Relaxed structures from a DFT study of interstitial H in SiGe (F-43m); an ordered alloy

They can include metastable forms, forms that only their symmetry keeps from distorting, and reference structures, such as a clean host or a free molecule. Many lattices were held, and may come from another functional. Learned potentials proposed many of the starting structures, and made any amorphous part.

A supercell with the defect (32 Ge, 1 H and 32 Si atoms, charge -1), relaxed in r2SCAN:
65
Lattice="-0.0001 0 -11.0936 11.0935 0 0.0001 0 -11.0935 0" pbc="T T T"
Ge 2.791 -8.33 -11.089
Ge 8.315 -8.322 -11.078
Ge 0.002 -5.541 -11.078
Ge 0.01 -0.017 -11.089
Si 1.39 -9.71 -9.708
Si 6.918 -9.71 -9.722
Si 4.165 -6.931 -9.704
Si 9.719 -6.945 -9.695
Si 6.938 -4.164 -9.703
Si 1.39 -4.145 -9.722
Si 4.157 -1.384 -9.717
Si 9.704 -1.391 -9.704
Ge 8.311 -11.092 -8.33
Ge 0.015 -8.334 -8.304
Ge 5.563 -8.322 -8.325
Ge 8.329 -5.556 -8.311
Ge 2.772 -5.537 -8.329
Ge 0.002 -2.789 -8.325
Ge 5.546 -2.773 -8.322
Ge 2.777 -0.004 -8.311
Si 4.195 -9.711 -6.942
Si 9.707 -9.732 -6.933
Si 1.413 -6.934 -6.933
Si 6.945 -6.945 -6.921
Si 4.165 -4.163 -6.936
Si 9.718 -4.173 -6.922
Si 1.391 -1.421 -6.941
Si 6.937 -1.391 -6.936
Ge 2.862 -8.286 -5.58
Ge 11.06 -0.087 -5.58
Ge 8.337 -8.334 -5.532
Ge 0.015 -5.563 -5.532
Ge 5.563 -5.541 -5.544
Ge 2.791 -2.777 -5.537
Ge 8.315 -2.789 -5.544
Ge 5.551 -0.017 -5.537
H 0.204 -8.524 -5.342
Si 1.122 -9.441 -4.425
Si 6.932 -9.71 -4.157
Si 4.195 -6.925 -4.156
Si 1.39 -4.159 -4.157
Si 6.918 -4.145 -4.156
Si 9.699 -1.421 -4.156
Si 9.707 -6.934 -4.134
Si 4.111 -1.337 -4.139
Ge 2.632 -10.95 -2.915
Ge 5.551 -8.33 -2.756
Ge 2.777 -5.555 -2.769
Ge 8.311 -5.537 -2.774
Ge 0.01 -2.777 -2.756
Ge 5.521 -2.747 -2.788
Ge 8.329 -0.004 -2.769
Ge 11.06 -8.286 -2.684
Si 4.112 -9.727 -1.435
Si 9.699 -9.711 -1.352
Si 1.391 -6.925 -1.351
Si 6.937 -6.931 -1.382
Si 9.704 -4.163 -1.382
Si 4.157 -4.15 -1.389
Si 6.923 -1.384 -1.389
Si 1.407 -1.337 -1.436
Ge 5.522 -11.078 -0.025
Ge 5.546 -5.544 0
Ge 8.318 -2.773 0
Ge 2.758 -2.747 -0.026

A supercell with the defect (32 Ge, 1 H and 32 Si atoms, charge -1), relaxed in PBEsol:
65
Lattice="-0.0001 0 -11.0936 11.0935 0 0.0001 0 -11.0935 0" pbc="T T T"
Ge 2.795 -8.332 -11.088
Ge 8.315 -8.323 -11.077
Ge 0.003 -5.541 -11.077
Ge 0.012 -0.021 -11.089
Si 1.39 -9.71 -9.709
Si 6.919 -9.712 -9.721
Si 4.165 -6.931 -9.702
Si 9.719 -6.945 -9.695
Si 6.938 -4.164 -9.702
Si 1.392 -4.145 -9.721
Si 4.158 -1.384 -9.717
Si 9.704 -1.392 -9.702
Ge 8.315 -11.09 -8.325
Ge 0.015 -8.335 -8.304
Ge 5.564 -8.323 -8.325
Ge 8.329 -5.556 -8.311
Ge 2.771 -5.542 -8.325
Ge 0.003 -2.79 -8.324
Ge 5.547 -2.773 -8.321
Ge 2.777 -0.004 -8.312
Si 4.197 -9.714 -6.942
Si 9.713 -9.727 -6.927
Si 1.407 -6.94 -6.926
Si 6.945 -6.945 -6.921
Si 4.165 -4.164 -6.936
Si 9.719 -4.173 -6.921
Si 1.393 -1.423 -6.941
Si 6.938 -1.392 -6.936
Ge 2.865 -8.288 -5.579
Ge 11.061 -0.09 -5.579
Ge 8.336 -8.335 -5.531
Ge 0.015 -5.563 -5.531
Ge 5.563 -5.541 -5.544
Ge 2.794 -2.778 -5.535
Ge 8.316 -2.79 -5.544
Ge 5.552 -0.021 -5.535
H 0.174 -8.495 -5.376
Si 1.118 -9.438 -4.429
Si 6.931 -9.71 -4.156
Si 4.198 -6.925 -4.153
Si 1.39 -4.158 -4.156
Si 6.919 -4.145 -4.154
Si 9.699 -1.423 -4.153
Si 9.714 -6.941 -4.139
Si 4.107 -1.333 -4.137
Ge 2.615 -10.934 -2.932
Ge 5.552 -8.332 -2.752
Ge 2.778 -5.556 -2.769
Ge 8.316 -5.542 -2.776
Ge 0.012 -2.778 -2.753
Ge 5.52 -2.746 -2.788
Ge 8.329 -0.004 -2.769
Ge 11.061 -8.288 -2.681
Si 4.107 -9.73 -1.44
Si 6.938 -6.93 -1.381
Si 4.158 -4.15 -1.389
Si 9.704 -4.164 -1.382
Si 6.923 -1.384 -1.389
Si 1.41 -1.333 -1.44
Si 9.698 -9.714 -1.349
Si 1.393 -6.925 -1.349
Ge 5.521 -11.078 -0.026
Ge 5.547 -5.545 0
Ge 8.319 -2.773 0
Ge 2.759 -2.746 -0.027

A supercell with the defect (32 Ge, 1 H and 32 Si atoms, charge -1), relaxed in RPBE:
65
Lattice="-0.0001 0 -11.0936 11.0935 0 0.0001 0 -11.0935 0" pbc="T T T"
Ge 2.796 -8.333 -11.088
Ge 8.315 -8.322 -11.077
Ge 0.002 -5.541 -11.077
Ge 0.013 -0.022 -11.089
Si 1.39 -9.71 -9.709
Si 6.918 -9.712 -9.722
Si 4.165 -6.931 -9.702
Si 9.719 -6.945 -9.694
Si 6.938 -4.165 -9.702
Si 1.392 -4.144 -9.722
Si 4.158 -1.385 -9.716
Si 9.704 -1.392 -9.702
Ge 8.313 -11.09 -8.327
Ge 0.015 -8.335 -8.305
Ge 5.563 -8.322 -8.324
Ge 8.329 -5.556 -8.311
Ge 2.77 -5.54 -8.327
Ge 0.002 -2.789 -8.324
Ge 5.547 -2.773 -8.321
Ge 2.777 -0.004 -8.312
Si 4.198 -9.715 -6.941
Si 9.711 -9.73 -6.929
Si 1.41 -6.938 -6.929
Si 6.946 -6.945 -6.921
Si 4.165 -4.164 -6.936
Si 9.719 -4.173 -6.921
Si 1.395 -1.424 -6.941
Si 6.938 -1.392 -6.936
Ge 2.867 -8.288 -5.579
Ge 11.062 -0.092 -5.578
Ge 8.336 -8.335 -5.532
Ge 0.015 -5.562 -5.532
Ge 5.563 -5.541 -5.544
Ge 2.795 -2.777 -5.534
Ge 8.316 -2.789 -5.544
Ge 5.551 -0.022 -5.534
H 0.181 -8.503 -5.367
Si 1.114 -9.433 -4.433
Si 6.931 -9.71 -4.157
Si 4.199 -6.925 -4.152
Si 1.39 -4.158 -4.156
Si 6.918 -4.144 -4.155
Si 9.699 -1.424 -4.152
Si 9.712 -6.938 -4.137
Si 4.105 -1.332 -4.132
Ge 2.611 -10.93 -2.936
Ge 5.552 -8.333 -2.751
Ge 2.777 -5.556 -2.769
Ge 8.313 -5.54 -2.777
Ge 0.013 -2.778 -2.752
Ge 5.519 -2.746 -2.787
Ge 8.329 -0.003 -2.769
Ge 11.062 -8.288 -2.679
Si 4.105 -9.734 -1.441
Si 6.938 -6.931 -1.381
Si 4.158 -4.151 -1.389
Si 9.704 -4.164 -1.382
Si 6.924 -1.385 -1.388
Si 1.414 -1.332 -1.442
Si 9.699 -9.715 -1.348
Si 1.395 -6.925 -1.348
Ge 5.52 -11.079 -0.027
Ge 5.547 -5.545 0
Ge 8.319 -2.773 0
Ge 2.759 -2.746 -0.028
